Relaxed structures from a DFT study of anatase TiO2 with 1 In for Ti and 1 Cl for O in 8 formula units; lowest arrangement found, stress-free

They can include metastable forms, forms that only their symmetry keeps from distorting, and reference structures, such as a clean host or a free molecule. Many lattices were held, and may come from another functional. Learned potentials proposed many of the starting structures, and made any amorphous part.

A crystal, started in the anatase structure (1 Cl, 1 In, 15 O and 7 Ti atoms), loosely relaxed in PBEsol with the lattice free:
24
Lattice="3.7706 4.0236 0.0325 3.7629 -4.016 -0.004 -0.0357 -0.0449 -9.6547" pbc="T T T"
Ti 3.725 -0.177 -9.585
Ti 3.731 3.734 -9.598
O 3.691 -2.043 -9.324
O 3.769 1.922 -9.272
O 3.718 -0.067 -7.71
O 3.726 3.932 -7.71
Ti 3.712 -2.231 -7.423
Ti 3.71 1.806 -7.337
O 5.606 1.89 -7.021
O 1.838 1.886 -6.94
O 3.801 -2.001 -5.438
O 3.62 2.015 -5.366
In 1.827 -1.973 -4.884
Ti 5.564 -2.007 -4.882
O 5.582 -0.127 -4.264
O 1.827 0.141 -4.262
O 5.41 -2.009 -2.709
Cl 2.484 -2.017 -2.471
Ti 5.536 -0.233 -2.363
Ti 1.782 0.243 -2.341
O 3.791 0.254 -1.959
O 3.798 3.733 -1.969
O 5.652 -0.128 -0.361
O 1.873 0.051 -0.366

A crystal, started in the anatase structure (1 Cl, 1 In, 15 O and 7 Ti atoms), loosely relaxed in PBEsol with the lattice free:
24
Lattice="3.8183 3.7914 -0.1405 3.8215 -3.7949 -0.0304 0.212 0.136 -10.229" pbc="T T T"
O 4.016 -1.689 -10.089
O 4.414 2.057 -10.111
O 0.401 0.183 -8.464
O 3.716 0.292 -8.497
Ti 4.204 2.064 -8.284
In 3.737 -1.716 -7.749
Cl 6.065 -1.059 -7.276
O 5.615 1.965 -7.155
O 3.988 -1.969 -5.588
O 3.832 1.749 -5.187
Ti 5.559 1.826 -5.083
Ti 5.675 -1.96 -4.897
O 1.961 -0.075 -4.551
O 5.84 -0.025 -4.584
O 5.63 -1.925 -3.025
O 5.789 1.874 -3.043
Ti 1.958 -0.054 -2.585
Ti 5.81 0.001 -2.65
O 3.868 3.719 -2.283
O 3.875 0.031 -2.216
O 5.836 -0.089 -0.652
O 1.997 0.188 -0.644
Ti 3.915 -0.008 -0.297
Ti 3.952 -3.659 -0.207

A crystal, started in the anatase structure (1 Cl, 1 In, 15 O and 7 Ti atoms), loosely relaxed in PBEsol with the lattice free:
24
Lattice="3.7168 4.252 0.0428 3.7497 -4.2849 -0.0228 -0.0252 -0.0765 -9.4777" pbc="T T T"
O 3.678 -2.36 -9.073
O 3.636 2.313 -9.118
O 3.568 -0.257 -7.723
Cl 0.543 0.015 -7.144
In 3.681 1.718 -7.106
Ti 3.725 -1.97 -6.986
O 5.559 -1.829 -6.576
O 5.69 1.816 -6.504
O 3.749 -1.932 -5.004
O 3.686 1.985 -4.911
Ti 1.817 -2.041 -4.584
Ti 5.624 -1.723 -4.605
O 1.755 -0.242 -4.266
O 5.705 0.043 -4.196
O 1.871 1.982 -2.785
O 5.516 2.049 -2.594
Ti 1.855 0.202 -2.474
Ti 5.552 0.302 -2.286
O 3.726 -0.209 -2.087
O 7.434 -0.029 -1.975
O 1.897 -0.031 -0.462
O 5.514 0.004 -0.348
Ti 3.677 -0.578 -0.127
Ti 3.715 4.077 -0.04

A crystal, started in the anatase structure (1 Cl, 1 In, 15 O and 7 Ti atoms), loosely relaxed in PBEsol with the lattice free:
24
Lattice="3.7963 3.8918 -0.0396 3.7942 -3.8896 -0.0425 0.1005 -0.0036 -9.8495" pbc="T T T"
Ti 3.846 -0.005 -9.797
Ti 7.661 -0.014 -9.784
O 3.854 -1.945 -9.39
O 3.849 1.941 -9.389
O 3.969 0 -7.842
O 7.611 0.01 -7.82
Ti 3.879 -1.97 -7.489
Ti 3.887 1.855 -7.476
O 1.987 -1.852 -7.023
O 1.991 1.846 -7.019
O 3.939 -1.617 -5.48
O 3.943 1.634 -5.467
Ti 1.874 -1.778 -5.054
Ti 1.869 1.809 -5.053
Cl 6.607 0.011 -4.881
O 1.844 0.014 -4.637
O 5.575 -1.756 -3.141
O 5.584 1.784 -3.143
In 1.817 0.013 -2.44
Ti 5.641 0.012 -2.383
O 3.801 0.018 -1.908
O 7.46 0.013 -1.896
O 5.644 0.001 -0.401
O 1.849 -0.005 -0.21

A crystal, started in the anatase structure (InTi7O15Cl), relaxed in PBEsol with the lattice free:
{"group": "Cm", "cell": {"a": 8.821, "b": 7.445, "c": 9.351, "beta": 90.83}, "sites": [["Cl", "2a", 0.0039, 0, 0.2613], ["In", "2a", 0.0766, 0, 0.5164], ["O", "2a", 0.0054, 0, 0.7353], ["O", "2a", 0.0086, 0.5, 0.2647], ["O", "2a", 0.2157, 0.5, 0.4482], ["O", "2a", 0.237, 0.5, 0.0333], ["O", "2a", 0.2592, 0, 0.0305], ["O", "2a", 0.2951, 0, 0.4395], ["O", "2a", 0.4878, 0, 0.7196], ["O", "4b", 0.0029, 0.2563, 0.5558], ["O", "4b", 0.0116, 0.2485, 0.9613], ["O", "4b", 0.2528, 0.2496, 0.2071], ["O", "4b", 0.2591, 0.2543, 0.7978], ["Ti", "2a", 0.0126, 0.5, 0.505], ["Ti", "2a", 0.2212, 0.5, 0.2548], ["Ti", "2a", 0.3052, 0, 0.2366], ["Ti", "4b", 0.2121, 0.2515, 0.9934], ["Ti", "4b", 0.4594, 0.2509, 0.7648]]}

A crystal, started in the anatase structure (1 Cl, 1 In, 15 O and 7 Ti atoms), relaxed in r2SCAN+rVV10 with the lattice free:
24
Lattice="3.7291 4.3332 0.047 3.7388 -4.3412 -0.0474 0.0005 -0.1069 -9.3406" pbc="T T T"
Ti 3.75 -0.513 -9.301
Ti 3.717 3.982 -9.216
O 3.729 -2.292 -9.01
O 3.752 2.196 -8.963
O 3.757 -0.064 -7.469
O 3.728 -4.401 -7.431
Ti 3.739 -2.628 -7.125
Ti 3.747 1.724 -7.147
O 1.879 -2.247 -6.896
O 1.872 1.986 -6.707
O 3.794 -2.203 -5.183
O 3.696 2.118 -5.179
In 1.874 -1.586 -4.854
Ti 5.632 -2.096 -4.757
O 5.628 -0.292 -4.207
O 1.872 0.339 -4.113
O 1.962 2.223 -2.467
Ti 5.632 -0.258 -2.389
Cl 5.432 2.187 -2.401
Ti 1.894 0.434 -2.21
O 3.742 -4.24 -1.967
O 3.735 -0.092 -1.947
O 5.594 -0.13 -0.305
O 1.888 0.067 -0.283

A crystal, started in the anatase structure (1 Cl, 1 In, 15 O and 7 Ti atoms), relaxed in LDA with the lattice free:
24
Lattice="3.741 3.9276 -0.01 3.7466 -3.9319 -0.0306 0.0511 -0.0133 -9.6308" pbc="T T T"
Ti 3.799 -0.142 -9.602
Ti 3.798 3.864 -9.576
O 3.764 -1.986 -9.278
O 3.829 1.964 -9.321
O 0.061 -0.02 -7.696
O 3.807 -0.03 -7.719
Ti 3.818 -2.028 -7.353
Ti 3.808 1.891 -7.397
O 5.679 1.92 -7.046
O 1.935 1.918 -6.927
O 3.914 -1.929 -5.389
O 3.728 2.004 -5.432
In 1.952 -1.926 -4.877
Ti 1.971 1.988 -4.873
O 5.703 -0.091 -4.283
O 1.952 0.148 -4.255
O 2.108 1.989 -2.721
Cl 4.938 1.985 -2.494
Ti 5.722 -0.191 -2.37
Ti 1.97 0.244 -2.331
O 3.715 -3.62 -1.979
O 3.71 -0.282 -1.987
O 5.615 -0.086 -0.399
O 1.877 0.085 -0.373
